Relaxed structures: Fd-3m Bi2Ir2O7(111) on Fm-3m Pd(111)

1 cell of Bi2Ir2O7(111) on 7 of Pd(111), with [1-10] along [2-31]; the film is strained by +0.0% and +0.0% in the plane and +0.1% along its normal. The learned potential PET-MAD placed the film on the substrate, for up to three pairs of terminations. DFT then relaxed up to 6 Å on each side of the interface, with the rest of the substrate held and the rest of the film rigid, and the same atoms of each slab alone.

The interface (8 Bi, 8 Ir, 28 O and 42 Pd atoms), relaxed in r2SCAN+rVV10:
86
Lattice="-1.3779 7.1597 0 -5.5115 -4.7731 0 0 0 38.4" pbc="T T F"
Pd -5.509 -1.591 7.469
Pd -2.753 -1.591 7.469
Pd -4.131 0.795 7.469
Pd -1.375 0.795 7.469
Pd -5.509 3.182 7.469
Pd -2.753 3.182 7.469
Pd -1.375 5.568 7.469
Pd -5.511 -3.185 9.724
Pd -4.133 -0.799 9.724
Pd -1.377 -0.799 9.724
Pd -5.51 1.588 9.724
Pd -2.755 1.588 9.724
Pd -4.133 3.975 9.724
Pd -1.377 3.975 9.724
Pd -4.134 -2.387 11.951
Pd -5.511 0 11.951
Pd -2.756 0 11.951
Pd 0 0 11.951
Pd -4.134 2.387 11.951
Pd -1.378 2.387 11.951
Pd -2.756 4.773 11.951
Pd -5.509 -1.591 14.223
Pd -2.761 -1.573 14.184
Pd -4.132 0.791 14.181
Pd -1.358 0.794 14.183
Pd -5.515 3.185 14.18
Pd -2.749 3.186 14.182
Pd -1.385 5.553 14.185
Pd -1.372 -0.792 16.445
Pd -5.549 1.58 16.376
Pd -2.713 1.562 16.373
Pd -4.121 4.028 16.374
Pd -5.511 -3.177 16.486
Pd -4.125 -0.797 16.483
Pd -1.368 3.986 16.485
Pd -4.12 2.395 18.42
Pd -4.125 -2.418 18.737
Pd -5.463 0.025 18.737
Pd -1.398 2.415 18.736
Pd -2.724 -0.017 18.753
Pd -0.022 -0.001 18.755
Pd -2.733 4.813 18.756
O -4.359 -2.875 20.767
O -4.961 0.058 20.768
O -1.687 2.842 20.765
Bi -4.126 2.397 20.984
Ir -3.43 -1.166 21.178
Ir -0.671 1.183 21.178
Ir -1.395 4.778 21.176
O -2.509 0.538 21.672
O -6.545 1.92 21.671
O -3.332 4.721 21.672
O -3.784 -1.255 23.153
O -0.568 1.534 23.152
O -4.128 2.389 23.181
O -1.136 4.515 23.152
Ir -5.505 -1.586 24.113
Bi -2.742 0.823 24.11
Bi -6.178 1.975 24.11
Bi -3.461 4.374 24.116
O -1.37 -0.787 24.819
O -4.358 -2.88 25.115
O -4.956 0.051 25.115
O -1.688 2.844 25.114
O -2.998 1.078 26.589
O -5.827 2.064 26.591
O -3.561 4.023 26.596
Ir -4.13 -3.177 27.081
Ir -4.819 0.397 27.08
Ir -2.059 2.786 27.081
Bi -1.374 -0.793 27.167
O -3.809 -1.258 27.587
O -0.558 1.548 27.586
O -1.13 4.487 27.588
O -4.665 0.75 29.022
O -2.447 2.749 29.021
O -5.281 3.666 29.02
O -1.374 -0.796 29.346
Bi -3.532 -0.986 30.14
Bi -0.458 1.162 30.145
Ir -4.127 2.387 30.075
Bi -1.513 4.591 30.139
O -5.508 -1.592 30.953
O -3.044 1.069 30.98
O -5.813 2.103 30.981
O -3.533 3.988 30.983

The strained slab of Fd-3m Bi2Ir2O7(111) alone (8 Bi, 8 Ir and 28 O atoms), relaxed in r2SCAN+rVV10:
44
Lattice="-1.3779 7.1597 0 -5.5115 -4.7731 0 0 0 24" pbc="T T F"
O -4.383 -2.865 6.929
O -4.944 0.025 6.923
O -1.645 2.875 6.925
Bi -4.106 2.413 7.098
Ir -3.501 -1.192 7.425
Ir -0.651 1.266 7.428
Ir -1.318 4.736 7.428
O -2.527 0.562 7.828
O -6.512 1.937 7.84
O -3.324 4.697 7.828
O -4.12 2.397 9.189
O -3.751 -1.242 9.34
O -0.57 1.51 9.342
O -1.152 4.539 9.343
Ir -5.498 -1.581 10.266
Bi -2.757 0.827 10.258
Bi -6.161 2 10.26
Bi -3.444 4.362 10.271
O -1.363 -0.781 10.907
O -4.354 -2.881 11.261
O -4.942 0.059 11.259
O -1.686 2.855 11.26
O -2.992 1.083 12.74
O -5.821 2.069 12.742
O -3.555 4.028 12.747
Ir -4.124 -3.172 13.232
Ir -4.813 0.402 13.231
Ir -2.053 2.791 13.232
Bi -1.368 -0.788 13.317
O -3.803 -1.253 13.738
O -0.552 1.553 13.737
O -1.124 4.492 13.738
O -4.659 0.755 15.172
O -2.441 2.754 15.172
O -5.275 3.671 15.171
O -1.368 -0.791 15.497
Ir -4.121 2.392 16.225
Bi -3.526 -0.981 16.29
Bi -0.452 1.167 16.295
Bi -1.507 4.596 16.29
O -5.502 -1.587 17.103
O -3.038 1.074 17.131
O -5.807 2.108 17.132
O -3.527 3.993 17.134

The interface (8 Bi, 8 Ir, 28 O and 42 Pd atoms), relaxed in r2SCAN+rVV10:
86
Lattice="-1.3779 7.1597 0 -5.5115 -4.7731 0 0 0 38.4" pbc="T T F"
Pd -5.509 -1.591 7.471
Pd -2.753 -1.591 7.471
Pd -4.131 0.795 7.471
Pd -1.375 0.795 7.471
Pd -5.509 3.182 7.471
Pd -2.753 3.182 7.471
Pd -1.375 5.568 7.471
Pd -5.511 -3.185 9.726
Pd -4.133 -0.799 9.726
Pd -1.377 -0.799 9.726
Pd -5.51 1.588 9.726
Pd -2.755 1.588 9.726
Pd -4.133 3.975 9.726
Pd -1.377 3.975 9.726
Pd -4.134 -2.387 11.954
Pd -5.511 0 11.954
Pd -2.756 0 11.954
Pd 0 0 11.954
Pd -4.134 2.387 11.954
Pd -1.378 2.387 11.954
Pd -2.756 4.773 11.954
Pd -5.51 -1.586 14.191
Pd -2.753 -1.586 14.193
Pd -4.13 0.801 14.188
Pd -1.366 0.8 14.191
Pd -5.507 3.185 14.192
Pd -2.754 3.186 14.185
Pd -1.371 5.572 14.188
Pd -5.494 -3.162 16.436
Pd -4.133 -0.774 16.429
Pd -1.352 -0.787 16.421
Pd -5.503 1.596 16.44
Pd -2.74 1.597 16.414
Pd -4.131 3.972 16.428
Pd -1.381 3.982 16.426
Pd -2.721 0.032 18.642
Pd -5.499 -4.748 18.692
Pd -4.138 -2.365 18.677
Pd -5.514 -0.011 18.695
Pd -4.109 2.386 18.692
Pd -1.37 2.393 18.711
Pd -2.742 4.758 18.661
O -5.313 -4.364 20.712
O -2.799 -1.658 20.7
O -5.983 -0.047 20.704
O -3.881 1.992 20.714
Bi -2.105 0.373 21.405
Bi -4.826 -2.012 21.538
Bi -2.772 3.979 21.511
Ir -5.524 1.571 21.691
O -1.417 2.329 22.378
O -4.338 0.254 22.635
O -4.98 3.252 22.642
O -1.741 5.97 22.637
O -4.47 -1.938 24.096
O -2.197 0.021 24.115
O -3.021 4.231 24.095
Bi -1.417 2.322 24.542
Ir -4.138 -0.027 24.575
Ir -4.839 3.566 24.576
Ir -2.087 5.934 24.574
O -5.281 -4.289 25.049
O -3.827 1.897 25.045
O -6.087 -0.061 25.055
O -3.912 -0.298 26.549
O -4.722 3.893 26.55
O -2.436 5.869 26.55
O -1.401 2.356 26.927
Bi -6.209 -0.386 27.54
Bi -5.503 -4.033 27.557
Ir -2.773 -1.618 27.565
Bi -3.504 1.952 27.566
O -4.505 -1.951 28.511
O -2.192 0.051 28.51
O -2.993 4.21 28.512
O -5.537 1.556 28.655
O -0.22 1 30.045
O -3.154 2.022 30.031
O -0.809 4.065 30.063
Ir -4.769 -2.002 30.433
Ir -2.11 0.315 30.427
Ir -2.823 3.997 30.432
Bi -5.574 1.533 30.754
O -3.884 -0.332 30.943
O -4.707 3.938 30.941
O -2.484 5.865 30.941

The strained slab of Fd-3m Bi2Ir2O7(111) alone (8 Bi, 8 Ir and 28 O atoms), relaxed in r2SCAN+rVV10:
44
Lattice="-1.3779 7.1597 0 -5.5115 -4.7731 0 0 0 24" pbc="T T F"
O -5.214 -4.273 6.865
O -6.112 -0.006 6.867
O -3.848 1.859 6.868
O -2.764 -1.607 6.973
Bi -4.748 -2.226 7.723
Bi -2.306 0.421 7.725
Bi -2.616 4.143 7.724
Ir -5.519 1.576 7.804
O -1.386 2.372 8.586
O -4.36 0.282 8.82
O -4.976 3.228 8.822
O -1.711 5.997 8.818
O -2.2 0.033 10.247
O -3.006 4.251 10.25
O -4.46 -1.935 10.252
Bi -1.389 2.369 10.716
Ir -4.138 -0.013 10.759
Ir -4.829 3.57 10.761
Ir -2.077 5.954 10.759
O -5.268 -4.274 11.248
O -3.824 1.903 11.244
O -6.085 -0.046 11.259
O -3.904 -0.285 12.737
O -4.713 3.907 12.738
O -2.427 5.882 12.738
O -1.392 2.369 13.115
Bi -5.494 -4.019 13.745
Bi -6.2 -0.373 13.728
Ir -2.764 -1.605 13.754
Bi -3.495 1.965 13.754
O -4.496 -1.937 14.699
O -2.183 0.064 14.698
O -2.984 4.224 14.701
O -5.528 1.569 14.843
O -0.211 1.014 16.233
O -3.145 2.035 16.219
O -0.8 4.078 16.252
Ir -4.76 -1.988 16.621
Ir -2.101 0.328 16.615
Ir -2.814 4.011 16.62
Bi -5.565 1.547 16.942
O -3.875 -0.318 17.131
O -4.699 3.952 17.129
O -2.475 5.879 17.129
